Relaxed point defects in MgZrO3 (R3c)

Each is one defect in a periodic cell, named by the atoms that it adds and removes. Nearby atoms may have rearranged, and its site needn't be the most stable one. Unless it was free, the lattice is the bulk crystal's, which may come from another functional.

La in place of one Zr atom (LaMg38O114Zr37, charge -1), loosely relaxed in r2SCAN:
190
Lattice="7.932 10.6856 4.7455 13.22 -1.5265 -4.7455 -5.288 12.2121 -4.7455" pbc="T T T"
Mg 7.932 10.686 -9.415
O 8.795 9.257 -8.052
O 6.264 10.653 -8.052
O 8.738 12.147 -8.052
Mg 5.272 9.136 -7.128
Mg 10.605 9.157 -7.128
Mg 7.92 13.765 -7.128
Zr 10.572 6.113 -6.462
Zr 2.652 10.686 -6.462
Zr 10.572 15.258 -6.462
La 7.932 10.686 -6.205
O 12.434 3.188 -5.603
O 9.527 4.585 -5.599
O 7.12 5.912 -5.592
O 12.42 5.941 -5.603
O 4.381 7.741 -5.608
O 9.77 7.79 -5.614
O 6.714 8.871 -5.597
O 12.258 9.083 -5.609
O 1.579 9.171 -5.603
O -0.812 10.536 -5.602
O 4.505 10.542 -5.613
O 10.113 10.539 -5.597
O 1.851 12.355 -5.599
O 12.472 12.37 -5.593
O 6.969 12.648 -5.597
O 9.521 13.725 -5.614
O 4.204 13.776 -5.593
O 12.418 15.118 -5.599
O 7.158 15.233 -5.608
O 9.797 16.945 -5.603
O 12.174 18.333 -5.602
Mg 10.578 3.051 -4.732
Mg 2.598 7.623 -4.723
Mg 7.93 7.566 -4.719
Mg 13.252 7.598 -4.723
Mg -0.003 12.212 -4.732
Mg 5.231 12.248 -4.719
Mg 10.635 12.244 -4.719
Mg 7.947 16.837 -4.723
Mg 13.221 16.795 -4.732
Zr 10.58 -0.009 -4.089
Zr 7.932 4.561 -4.082
Zr 13.218 4.577 -4.088
Zr 5.279 9.112 -4.108
Zr -0.001 9.162 -4.088
Zr 10.622 9.175 -4.108
Zr -2.654 13.74 -4.089
Zr 2.628 13.748 -4.082
Zr 13.237 13.748 -4.082
Zr 7.896 13.77 -4.108
Zr 10.579 18.317 -4.088
Zr 15.87 18.326 -4.089
O 11.36 1.698 -3.254
O 8.725 9.036 -3.299
O 6.107 10.824 -3.299
O -1.565 12.212 -3.254
O 8.964 12.197 -3.299
O 14.002 18.148 -3.254
O 8.727 -0.144 -3.23
O 6.087 1.674 -3.227
O 3.695 3.052 -3.238
O 8.985 3.054 -3.222
O 14.281 3.068 -3.234
O 6.087 4.427 -3.225
O 11.371 4.438 -3.235
O 3.432 6.234 -3.22
O 8.726 6.248 -3.232
O 14.029 6.242 -3.23
O 1.036 7.628 -3.23
O 6.319 7.611 -3.182
O 11.653 7.619 -3.237
O -1.84 8.997 -3.234
O 3.416 8.997 -3.237
O 14.038 9.014 -3.22
O 0.802 10.831 -3.235
O 11.402 10.826 -3.182
O 16.663 10.833 -3.239
O 3.692 12.218 -3.231
O 14.275 12.217 -3.225
O 0.796 13.59 -3.223
O 6.076 13.621 -3.182
O 11.379 13.592 -3.231
O 16.66 13.594 -3.227
O -1.844 15.412 -3.23
O 3.435 15.413 -3.225
O 8.728 15.441 -3.238
O 14.015 15.413 -3.223
O 1.05 16.79 -3.226
O 6.328 16.809 -3.219
O 11.624 16.789 -3.234
O 16.914 16.789 -3.23
O 3.439 18.173 -3.239
O 8.732 18.187 -3.23
O 11.355 19.993 -3.234
Mg 7.935 1.53 -2.352
Mg -0.003 6.096 -2.358
Mg 10.581 6.108 -2.362
Mg 15.874 6.108 -2.358
Mg 2.644 10.681 -2.362
Mg 7.932 10.686 -2.363
Mg 0.001 15.261 -2.352
Mg 10.572 15.268 -2.362
Mg 15.86 15.266 -2.351
Mg 7.925 19.853 -2.358
Mg 5.282 6.088 -2.34
Mg 13.239 10.689 -2.34
Mg 5.276 15.28 -2.34
Zr 0.007 3.04 -1.707
Zr 5.282 3.049 -1.716
Zr 10.601 3.045 -1.707
Zr 2.648 7.627 -1.722
Zr 7.927 7.634 -1.729
Zr 13.223 7.639 -1.722
Zr 18.516 7.646 -1.707
Zr -0.02 12.195 -1.707
Zr 5.292 12.216 -1.729
Zr 10.578 12.207 -1.729
Zr 15.871 12.209 -1.716
Zr 2.643 16.799 -1.716
Zr 7.925 16.791 -1.722
Zr 13.215 16.818 -1.707
Zr 5.273 21.372 -1.707
O 1.847 0.153 -0.868
O 4.243 1.525 -0.871
O 1.868 2.918 -0.882
O 4.499 4.726 -0.851
O 9.786 4.725 -0.864
O 1.592 6.109 -0.858
O 12.168 6.131 -0.851
O 4.487 7.479 -0.85
O 9.776 7.495 -0.871
O 15.066 7.484 -0.857
O 1.87 9.295 -0.85
O 7.141 9.309 -0.869
O 12.432 9.306 -0.85
O 17.692 9.318 -0.882
O 4.247 10.684 -0.871
O 9.52 10.689 -0.869
O 14.81 10.693 -0.851
O 20.096 10.683 -0.868
O 1.843 12.061 -0.863
O 7.136 12.059 -0.868
O 17.71 12.072 -0.871
O 9.774 13.878 -0.871
O 6.877 15.273 -0.85
O 12.168 15.272 -0.864
O 4.487 16.639 -0.851
O 9.759 16.632 -0.85
O 1.843 18.461 -0.871
O 7.139 18.465 -0.857
O 4.237 19.822 -0.882
O 1.853 21.222 -0.868
O 7.119 2.911 -0.846
O 6.895 6.117 -0.847
O 12.408 12.072 -0.846
O 4.494 13.869 -0.847
O 15.072 13.869 -0.846
O 1.605 15.277 -0.846
Mg 2.647 4.583 0.015
Mg 7.938 4.58 0.014
Mg 5.29 9.157 0.013
Mg 10.578 9.162 0.013
Mg 15.859 9.16 0.015
Mg 2.642 13.734 0.014
Mg 7.929 13.739 0.013
Mg 13.217 13.743 0.014
Mg 5.29 18.314 0.015
Zr 5.294 6.106 0.664
Zr 10.573 6.111 0.65
Zr 2.65 10.686 0.65
Zr 7.932 10.685 0.658
Zr 13.217 10.69 0.664
Zr 5.286 15.26 0.664
Zr 10.573 15.26 0.65
O 3.453 5.957 1.523
O 6.081 7.783 1.512
O 11.364 7.784 1.514
O 3.703 9.164 1.514
O 8.98 9.16 1.508
O 14.267 9.171 1.523
O 6.087 10.542 1.508
O 11.371 10.534 1.512
O 8.73 12.356 1.508
O 6.344 13.74 1.512
O 8.729 15.109 1.514
O 6.077 16.929 1.523
Mg 7.926 7.632 2.386
Mg 5.291 12.217 2.386
Mg 10.58 12.208 2.386

Y in place of one Zr atom (Mg16O48YZr15, charge +3, atomic moments summing to 1.7 μB), loosely relaxed in r2SCAN:
80
Lattice="-5.288 -9.1591 0 -10.576 0 0 -5.288 -3.053 -9.491" pbc="T T T"
Zr -13.251 -10.652 -8.859
Zr -15.791 -6.091 -8.876
Zr -10.567 -6.057 -8.897
Zr -18.519 -10.636 -8.838
O -14.965 -4.445 -8.065
O -15.089 -10.815 -7.979
O -9.8 -10.733 -8.005
O -17.728 -8.97 -7.957
O -12.396 -9.043 -7.952
O -14.785 -7.632 -8.005
O -9.457 -7.528 -7.997
O -12.377 -6.304 -8.001
O -9.828 -4.393 -8.012
O -12.202 -3.041 -7.989
O -6.9 -3.027 -8.026
O -7.067 -6.186 -7.864
Mg -10.52 -9.005 -7.255
Mg -13.166 -4.647 -7.162
Mg -8.003 -4.513 -7.208
Mg -15.864 -9.137 -7.11
Zr -13.239 -7.638 -6.491
Y -5.22 -3.083 -6.546
Zr -10.623 -3.017 -6.496
Zr -7.933 -7.68 -6.434
O -6.423 -4.856 -5.787
O -16.653 -10.522 -5.586
O -9.09 -9.229 -5.634
O -14.313 -9.132 -5.626
O -11.405 -7.968 -5.587
O -16.684 -7.799 -5.576
O -8.817 -6.007 -5.588
O -13.989 -5.944 -5.631
O -11.626 -4.609 -5.637
O -13.759 -3.18 -5.634
O -8.765 -3.236 -5.63
Mg -13.469 -10.663 -4.755
O -6.285 -2.05 -4.799
Mg -7.899 -10.636 -4.685
Mg -15.81 -6.155 -4.738
Mg -10.654 -6.188 -4.746
Zr -8.049 -4.711 -4.204
Zr -15.889 -9.13 -4.069
Zr -13.16 -4.587 -4.059
Zr -10.572 -9.144 -3.982
O -6.821 -2.851 -3.644
O -12.128 -6.127 -3.251
O -6.892 -6.067 -3.259
O -4.48 -4.693 -3.34
O -12.45 -9.288 -3.194
O -7.134 -9.272 -3.226
O -15.068 -7.46 -3.242
O -9.775 -7.495 -3.208
O -9.785 -4.733 -3.233
O -12.393 -2.904 -3.213
O -9.489 -1.53 -3.235
O -4.163 -1.513 -3.228
Mg -13.224 -7.58 -2.369
Mg -10.548 -3.041 -2.37
Mg -5.166 -3.041 -2.363
Mg -7.92 -7.604 -2.35
Zr -10.578 -6.09 -1.684
Zr -5.294 -6.088 -1.747
Zr -2.592 -1.501 -1.7
Zr -7.962 -1.39 -1.675
O -8.727 -8.999 -0.862
O -11.646 -7.608 -0.855
O -6.345 -7.581 -0.886
O -14.016 -6.213 -0.883
O -8.724 -6.236 -0.869
O -6.067 -4.376 -0.945
O -8.926 -3.051 -0.936
O -3.659 -3.024 -0.864
O -11.323 -1.658 -0.864
O -6.087 -1.645 -0.925
O -14.051 -8.955 -0.846
O -11.365 -4.41 -0.845
Mg -10.578 -9.129 -0.01
Mg -5.322 -9.107 -0.004
Mg -7.894 -4.562 -0.038
Mg -2.642 -4.56 -0.009

Y in place of one Zr atom (Mg16O48YZr15, charge +2, atomic moments summing to 0.9 μB), loosely relaxed in r2SCAN:
80
Lattice="-5.288 -9.1591 0 -10.576 0 0 -5.288 -3.053 -9.491" pbc="T T T"
Mg -10.606 -12.173 -9.46
Zr -13.244 -10.669 -8.852
Zr -15.838 -6.102 -8.867
Zr -10.569 -6.055 -8.891
Zr -18.527 -10.647 -8.839
O -14.987 -4.466 -8.055
O -15.082 -10.825 -7.98
O -9.797 -10.746 -7.994
O -17.721 -9.001 -7.961
O -12.4 -9.04 -7.958
O -14.796 -7.635 -8.007
O -9.489 -7.55 -8.015
O -12.384 -6.292 -8
O -7.11 -6.258 -7.971
O -9.794 -4.406 -8.015
O -12.191 -3.05 -8
O -6.911 -3.029 -8.016
Mg -10.523 -9.023 -7.251
Mg -7.942 -4.562 -7.197
Mg -15.86 -9.154 -7.115
Mg -13.181 -4.628 -7.148
Zr -7.925 -7.665 -6.481
Zr -13.242 -7.627 -6.499
Zr -10.61 -3.052 -6.491
Y -5.233 -3.127 -6.486
O -6.434 -4.787 -5.684
O -16.635 -10.534 -5.589
O -9.086 -9.214 -5.636
O -14.313 -9.122 -5.629
O -11.411 -7.969 -5.594
O -16.688 -7.796 -5.589
O -8.801 -6.011 -5.603
O -14 -5.947 -5.63
O -11.593 -4.64 -5.647
O -13.787 -3.195 -5.62
O -8.765 -3.225 -5.623
Mg -13.487 -10.657 -4.761
O -6.3 -2.013 -4.765
Mg -7.906 -10.651 -4.713
Mg -10.632 -6.178 -4.744
Mg -15.832 -6.127 -4.747
Zr -7.995 -4.703 -4.22
Zr -15.9 -9.117 -4.078
Zr -13.153 -4.562 -4.091
Zr -10.568 -9.135 -3.988
O -6.838 -2.799 -3.594
O -12.127 -6.115 -3.263
O -4.466 -4.698 -3.31
O -12.445 -9.262 -3.181
O -7.139 -9.268 -3.233
O -15.069 -7.456 -3.244
O -9.771 -7.493 -3.215
O -6.891 -6.078 -3.233
O -9.76 -4.731 -3.236
O -12.381 -2.895 -3.218
O -9.495 -1.51 -3.235
O -4.166 -1.505 -3.227
Mg -13.221 -7.56 -2.37
Mg -10.535 -3.045 -2.374
Mg -5.163 -3.037 -2.358
Mg -7.926 -7.605 -2.34
Zr -10.57 -6.08 -1.705
Zr -5.295 -6.091 -1.742
Zr -2.591 -1.501 -1.711
Zr -7.964 -1.386 -1.675
O -8.723 -8.998 -0.874
O -11.642 -7.601 -0.859
O -6.339 -7.594 -0.875
O -14.02 -6.212 -0.878
O -8.726 -6.239 -0.866
O -11.362 -4.411 -0.871
O -6.077 -4.376 -0.945
O -8.921 -3.041 -0.942
O -3.67 -3.019 -0.877
O -11.328 -1.652 -0.868
O -6.088 -1.637 -0.916
O -14.057 -8.958 -0.845
Mg -10.568 -9.121 -0.011
Mg -7.908 -4.562 -0.036
Mg -2.637 -4.548 -0.011

Y in place of one Zr atom (Mg38O114YZr37, charge -1), relaxed in r2SCAN:
190
Lattice="7.932 10.6856 4.7455 13.22 -1.5265 -4.7455 -5.288 12.2121 -4.7455" pbc="T T T"
Mg 7.932 10.685 -9.459
O 8.772 9.272 -8.045
O 6.287 10.665 -8.045
O 8.736 12.12 -8.046
Mg 5.293 9.148 -7.117
Mg 10.583 9.167 -7.116
Mg 7.921 13.74 -7.116
Zr 10.574 6.112 -6.474
Zr 2.65 10.684 -6.474
Zr 10.571 15.261 -6.475
Y 7.932 10.686 -6.41
O 12.429 3.194 -5.615
O 9.526 4.583 -5.613
O 7.124 5.938 -5.61
O 12.421 5.95 -5.615
O 4.441 7.755 -5.617
O 9.777 7.772 -5.612
O 6.786 9.026 -5.591
O 12.215 9.128 -5.617
O 1.586 9.166 -5.615
O -0.805 10.537 -5.615
O 4.485 10.546 -5.61
O 9.942 10.524 -5.59
O 1.849 12.356 -5.613
O 12.447 12.361 -5.61
O 7.066 12.508 -5.591
O 9.533 13.741 -5.612
O 4.223 13.759 -5.61
O 12.42 15.118 -5.613
O 7.139 15.175 -5.617
O 9.789 16.942 -5.615
O 12.171 18.327 -5.615
Mg 10.576 3.049 -4.743
Mg 2.629 7.631 -4.739
Mg 7.923 7.612 -4.74
Mg 13.228 7.62 -4.74
Mg -0.004 12.214 -4.743
Mg 5.274 12.23 -4.74
Mg 10.597 12.216 -4.74
Mg 7.939 16.806 -4.74
Mg 13.223 16.794 -4.743
Zr 10.579 -0.01 -4.098
Zr 7.931 4.576 -4.101
Zr 13.22 4.578 -4.1
Zr 5.305 9.143 -4.119
Zr -0.002 9.16 -4.1
Zr 10.581 9.183 -4.118
Zr -2.655 13.74 -4.099
Zr 2.64 13.741 -4.101
Zr 7.909 13.732 -4.119
Zr 13.223 13.74 -4.101
Zr 10.577 18.319 -4.1
Zr 15.871 18.326 -4.099
O 11.36 1.684 -3.252
O -1.578 12.218 -3.252
O 14.013 18.156 -3.252
O 8.725 -0.147 -3.243
O 6.086 1.674 -3.24
O 3.696 3.054 -3.247
O 8.979 3.059 -3.24
O 14.273 3.062 -3.241
O 6.088 4.43 -3.24
O 11.372 4.438 -3.246
O 3.436 6.241 -3.235
O 8.725 6.248 -3.239
O 14.02 6.248 -3.243
O 1.045 7.632 -3.243
O 6.33 7.621 -3.211
O 11.642 7.634 -3.246
O -1.841 9.006 -3.241
O 3.434 8.998 -3.246
O 8.73 9.016 -3.25
O 14.029 9.015 -3.235
O 0.801 10.83 -3.246
O 6.086 10.83 -3.25
O 11.387 10.831 -3.211
O 16.659 10.833 -3.248
O 3.692 12.219 -3.238
O 8.98 12.213 -3.25
O 14.271 12.217 -3.24
O 0.803 13.593 -3.241
O 6.078 13.606 -3.211
O 11.379 13.592 -3.239
O 16.659 13.594 -3.24
O -1.846 15.414 -3.243
O 3.436 15.411 -3.24
O 8.72 15.425 -3.246
O 14.014 15.406 -3.241
O 1.05 16.79 -3.24
O 6.331 16.802 -3.235
O 11.623 16.79 -3.245
O 16.916 16.789 -3.243
O 3.441 18.17 -3.248
O 8.731 18.177 -3.243
O 11.364 19.989 -3.241
Mg 7.935 1.528 -2.367
Mg 0 6.103 -2.37
Mg 5.287 6.099 -2.361
Mg 10.58 6.114 -2.377
Mg 15.867 6.108 -2.37
Mg 2.648 10.679 -2.377
Mg 7.932 10.686 -2.37
Mg 13.227 10.688 -2.361
Mg -0.001 15.262 -2.367
Mg 5.282 15.271 -2.361
Mg 10.567 15.265 -2.377
Mg 15.861 15.268 -2.367
Mg 7.929 19.846 -2.37
Zr 0.005 3.046 -1.721
Zr 5.285 3.051 -1.728
Zr 10.588 3.052 -1.727
Zr 2.649 7.635 -1.735
Zr 7.929 7.634 -1.733
Zr 13.215 7.636 -1.735
Zr 18.512 7.64 -1.721
Zr -0.008 12.203 -1.727
Zr 5.29 12.215 -1.732
Zr 10.577 12.209 -1.732
Zr 15.867 12.211 -1.728
Zr 2.643 16.795 -1.728
Zr 7.931 16.786 -1.735
Zr 13.215 16.803 -1.727
Zr 5.279 21.37 -1.721
O 4.243 1.529 -0.879
O 1.861 2.916 -0.887
O 7.126 2.909 -0.865
O 4.497 4.726 -0.867
O 9.782 4.727 -0.873
O 1.594 6.112 -0.869
O 6.887 6.11 -0.861
O 12.169 6.118 -0.865
O 4.489 7.481 -0.863
O 9.777 7.489 -0.872
O 15.062 7.484 -0.869
O 1.857 9.3 -0.865
O 7.14 9.305 -0.867
O 12.429 9.306 -0.863
O 17.696 9.313 -0.887
O 4.24 10.686 -0.872
O 9.523 10.69 -0.867
O 14.81 10.691 -0.867
O 1.846 12.062 -0.873
O 7.132 12.062 -0.867
O 12.418 12.069 -0.86
O 17.706 12.07 -0.879
O 4.491 13.879 -0.861
O 9.778 13.883 -0.872
O 15.07 13.877 -0.865
O 1.599 15.272 -0.865
O 6.878 15.27 -0.863
O 12.167 15.268 -0.873
O 4.488 16.64 -0.867
O 9.769 16.639 -0.865
O 1.846 18.459 -0.879
O 7.14 18.462 -0.869
O 4.239 19.828 -0.887
Mg 2.646 4.583 0.003
Mg 7.935 4.578 0.002
Mg 5.288 9.158 0.003
Mg 10.577 9.16 0.003
Mg 15.859 9.16 0.003
Mg 2.641 13.737 0.003
Mg 7.93 13.739 0.003
Mg 13.22 13.742 0.003
Mg 5.29 18.314 0.003
Zr 5.291 6.106 0.649
Zr 10.575 6.108 0.641
Zr 2.645 10.686 0.641
Zr 7.932 10.685 0.649
Zr 13.218 10.689 0.649
Zr 5.286 15.262 0.649
Zr 10.575 15.264 0.641
O 3.449 5.96 1.506
O 6.08 7.779 1.502
O 11.368 7.78 1.503
O 3.698 9.163 1.503
O 8.981 9.16 1.501
O 14.266 9.166 1.507
O 6.085 10.54 1.501
O 11.374 10.535 1.503
O 8.729 12.358 1.501
O 6.341 13.742 1.503
O 8.73 15.114 1.503
O 6.081 16.931 1.506
Mg 7.928 7.631 2.376
Mg 5.288 12.217 2.376
Mg 10.58 12.21 2.376
O 7.137 9.007 3.866
O 9.783 10.837 3.865
O 6.875 12.213 3.866

Y in place of one Zr atom (Mg38O114YZr37, charge +1), relaxed in r2SCAN:
190
Lattice="7.932 10.6856 4.7455 13.22 -1.5265 -4.7455 -5.288 12.2121 -4.7455" pbc="T T T"
O 8.707 9.295 -8.046
O 6.328 10.69 -8.034
O 9.204 11.974 -7.448
Mg 10.566 9.204 -7.248
Mg 5.24 9.109 -7.134
Mg 7.947 13.821 -6.96
Zr 10.574 6.159 -6.473
Zr 2.667 10.683 -6.475
Zr 10.61 15.319 -6.471
Y 7.706 10.603 -6.333
O 9.841 11.21 -6.299
O 12.442 3.21 -5.606
O 9.547 4.624 -5.599
O 7.135 5.928 -5.601
O 12.405 5.987 -5.594
O 4.398 7.745 -5.616
O 9.759 7.94 -5.647
O 6.723 8.901 -5.596
O 1.594 9.178 -5.609
O 12.075 9.244 -5.609
O -0.789 10.533 -5.627
O 4.531 10.543 -5.635
O 1.886 12.358 -5.615
O 12.466 12.389 -5.623
O 7.076 12.525 -5.566
O 4.231 13.758 -5.603
O 12.444 15.135 -5.605
O 7.122 15.192 -5.573
O 9.785 16.978 -5.62
O 12.171 18.329 -5.619
O 9.528 13.9 -5.532
Mg 13.246 7.639 -4.754
Mg 0.072 12.168 -4.767
Mg 10.616 12.38 -4.756
Mg 10.596 3.075 -4.739
Mg 2.609 7.625 -4.732
Mg 7.921 7.596 -4.728
Mg 5.268 12.24 -4.716
Mg 7.945 16.818 -4.719
Mg 13.226 16.806 -4.734
Zr -2.431 13.761 -4.18
Zr 10.591 0.029 -4.095
Zr 7.952 4.577 -4.1
Zr 13.23 4.581 -4.084
Zr 5.273 9.123 -4.095
Zr 0.012 9.159 -4.101
Zr 2.658 13.759 -4.096
Zr 7.897 13.762 -4.057
Zr 13.259 13.761 -4.089
Zr 10.581 18.313 -4.093
Zr 15.858 18.304 -4.095
Zr 10.645 9.05 -4.021
O 6.096 1.678 -3.262
O 8.749 6.277 -3.259
O 13.99 9.011 -3.266
O 8.726 9.069 -3.327
O 6.089 10.823 -3.273
O 11.332 10.833 -3.333
O -1.487 12.178 -3.34
O 8.992 12.202 -3.301
O 13.997 18.155 -3.257
O 11.365 20.001 -3.253
O 8.747 -0.14 -3.241
O 11.432 1.674 -3.221
O 14.282 3.048 -3.227
O 3.702 3.056 -3.241
O 9.005 3.05 -3.248
O 6.098 4.444 -3.242
O 11.386 4.433 -3.231
O 3.431 6.242 -3.222
O 14.016 6.263 -3.231
O 1.039 7.63 -3.233
O 6.333 7.622 -3.197
O 11.629 7.577 -3.221
O -1.841 9.026 -3.242
O 3.415 8.999 -3.241
O 0.819 10.821 -3.228
O 16.661 10.833 -3.239
O 3.698 12.225 -3.233
O 14.286 12.222 -3.233
O 0.811 13.61 -3.242
O 6.063 13.618 -3.185
O 11.399 13.602 -3.24
O 16.674 13.596 -3.221
O -1.795 15.443 -3.247
O 3.449 15.423 -3.23
O 8.717 15.446 -3.21
O 14.031 15.419 -3.225
O 1.069 16.81 -3.238
O 6.331 16.82 -3.212
O 11.627 16.792 -3.242
O 16.922 16.806 -3.216
O 3.453 18.186 -3.237
O 8.738 18.19 -3.234
Mg 7.944 1.523 -2.369
Mg -0.002 6.111 -2.354
Mg 5.279 6.112 -2.357
Mg 15.873 6.128 -2.374
Mg 2.654 10.684 -2.37
Mg 7.93 10.697 -2.379
Mg 13.216 10.697 -2.394
Mg 10.577 15.275 -2.372
Mg 15.874 15.27 -2.353
Mg 7.938 19.859 -2.367
Mg 10.572 6.073 -2.329
Mg 0.037 15.294 -2.348
Mg 5.286 15.286 -2.333
Zr 5.331 3.089 -1.763
Zr 10.57 12.217 -1.752
Zr 0.011 3.058 -1.715
Zr 10.585 3.053 -1.714
Zr 2.646 7.638 -1.725
Zr 7.924 7.636 -1.731
Zr 13.26 7.633 -1.697
Zr 18.498 7.638 -1.738
Zr 0.013 12.241 -1.745
Zr 5.288 12.224 -1.719
Zr 15.88 12.208 -1.721
Zr 2.661 16.809 -1.721
Zr 7.932 16.798 -1.714
Zr 13.219 16.809 -1.709
Zr 5.294 21.377 -1.721
O 4.31 1.514 -0.902
O 7.148 2.919 -0.872
O 4.505 4.727 -0.87
O 9.789 4.735 -0.866
O 1.587 6.12 -0.854
O 6.899 6.119 -0.861
O 12.179 6.132 -0.852
O 4.489 7.487 -0.866
O 9.779 7.503 -0.885
O 15.089 7.511 -0.868
O 1.846 9.314 -0.869
O 7.147 9.315 -0.881
O 12.417 9.312 -0.897
O 17.74 9.327 -0.878
O 4.232 10.691 -0.869
O 9.532 10.691 -0.888
O 14.82 10.685 -0.875
O 1.841 12.073 -0.867
O 7.144 12.073 -0.879
O 12.415 12.057 -0.9
O 17.743 12.074 -0.872
O 9.781 13.87 -0.877
O 15.095 13.878 -0.854
O 1.618 15.285 -0.855
O 12.172 15.267 -0.869
O 9.77 16.632 -0.85
O 1.853 18.462 -0.869
O 7.143 18.475 -0.856
O 4.246 19.853 -0.87
O 1.862 0.163 -0.816
O 1.855 2.881 -0.808
O 20.182 10.686 -0.799
O 4.505 13.882 -0.834
O 6.885 15.284 -0.831
O 4.496 16.648 -0.841
Mg 2.652 4.601 0.012
Mg 7.946 4.592 0.016
Mg 5.291 9.165 -0.006
Mg 10.579 9.169 0.007
Mg 15.889 9.175 0.009
Mg 2.654 13.747 0.012
Mg 7.937 13.745 0.014
Mg 13.224 13.735 -0.024
Mg 5.297 18.329 0.007
Mg 2.627 22.785 -0.036
Zr 5.298 6.113 0.648
Zr 2.641 10.697 0.64
Zr 7.936 10.693 0.636
Zr 13.229 10.688 0.633
Zr 10.583 15.27 0.643
Zr 10.584 6.12 0.657
Zr 5.298 15.277 0.673
O 3.445 5.989 1.493
O 6.082 7.791 1.488
O 11.372 7.796 1.506
O 3.694 9.179 1.499
O 8.988 9.183 1.512
O 14.278 9.179 1.505
O 11.383 10.544 1.504
O 6.1 10.551 1.501
O 8.73 12.36 1.512
O 6.352 13.745 1.535
O 8.748 15.112 1.527
O 6.071 16.961 1.544
Mg 10.58 12.214 2.338
Mg 7.93 7.643 2.373
Mg 5.293 12.211 2.375
O 7.121 8.974 3.846

Ga in place of one Zr atom (GaMg16O48Zr15, charge +1), loosely relaxed in r2SCAN:
80
Lattice="-5.288 -9.1591 0 -10.576 0 0 -5.288 -3.053 -9.491" pbc="T T T"
Mg -13.208 -7.617 -9.481
Mg -7.945 -7.642 -9.481
Mg -15.891 -3.177 -9.479
Mg -10.509 -3.117 -9.483
Zr -18.323 -10.683 -8.904
Zr -13.206 -10.654 -8.821
Zr -15.892 -6.133 -8.849
Zr -10.57 -6.136 -8.835
O -15.05 -10.837 -7.977
O -17.67 -9 -7.99
O -9.545 -7.685 -7.973
O -14.802 -7.637 -7.987
O -7.171 -6.253 -8.008
O -12.435 -6.236 -7.989
O -15.191 -4.462 -7.997
O -9.775 -4.458 -7.973
O -12.123 -3.089 -8.015
O -12.399 -9.003 -7.949
O -6.837 -2.998 -7.942
O -9.393 -10.959 -7.5
Mg -13.328 -4.537 -7.211
Mg -15.839 -9.154 -7.094
Mg -7.931 -4.582 -7.112
Mg -10.586 -9.169 -6.979
Zr -13.234 -7.588 -6.477
Zr -7.918 -7.613 -6.478
Zr -10.586 -3.057 -6.471
Ga -5.628 -3.082 -6.452
O -14.283 -2.648 -6.284
O -11.395 -10.576 -5.615
O -16.667 -10.528 -5.631
O -14.267 -9.122 -5.608
O -16.653 -7.753 -5.61
O -11.42 -7.771 -5.573
O -8.727 -5.952 -5.617
O -14.021 -5.833 -5.627
O -6.362 -4.554 -5.601
O -11.723 -4.52 -5.584
O -8.755 -3.201 -5.6
O -9.001 -9.052 -5.548
Mg -7.947 -10.593 -4.773
Mg -10.54 -6.132 -4.753
Mg -5.293 -6.052 -4.761
Mg -13.229 -10.683 -4.748
Zr -10.608 -9.186 -4.08
Zr -15.857 -9.142 -4.106
Zr -7.931 -4.572 -4.101
Zr -13.151 -4.72 -4.003
O -9.814 -4.747 -3.258
O -4.465 -4.714 -3.256
O -12.484 -2.921 -3.34
O -4.239 -1.548 -3.274
O -12.443 -9.327 -3.208
O -7.124 -9.313 -3.243
O -15.056 -7.469 -3.243
O -9.788 -7.504 -3.218
O -12.177 -6.193 -3.188
O -6.879 -6.105 -3.221
O -7.159 -2.921 -3.216
O -9.539 -1.512 -3.234
Mg -13.25 -7.695 -2.351
Mg -7.925 -7.659 -2.38
Mg -5.295 -3.067 -2.378
Mg -10.6 -3.05 -2.399
Zr -2.665 -1.552 -1.754
Zr -10.514 -6.107 -1.722
Zr -5.297 -6.117 -1.725
Zr -7.939 -1.554 -1.713
O -8.674 -9.027 -0.855
O -11.555 -7.669 -0.86
O -8.684 -6.257 -0.86
O -11.405 -4.471 -0.907
O -6.077 -4.447 -0.864
O -9.002 -3.072 -0.871
O -3.702 -3.069 -0.871
O -11.404 -1.73 -0.913
O -6.081 -1.698 -0.87
O -14.014 -9.027 -0.799
O -6.26 -7.641 -0.785
O -14.028 -6.305 -0.812
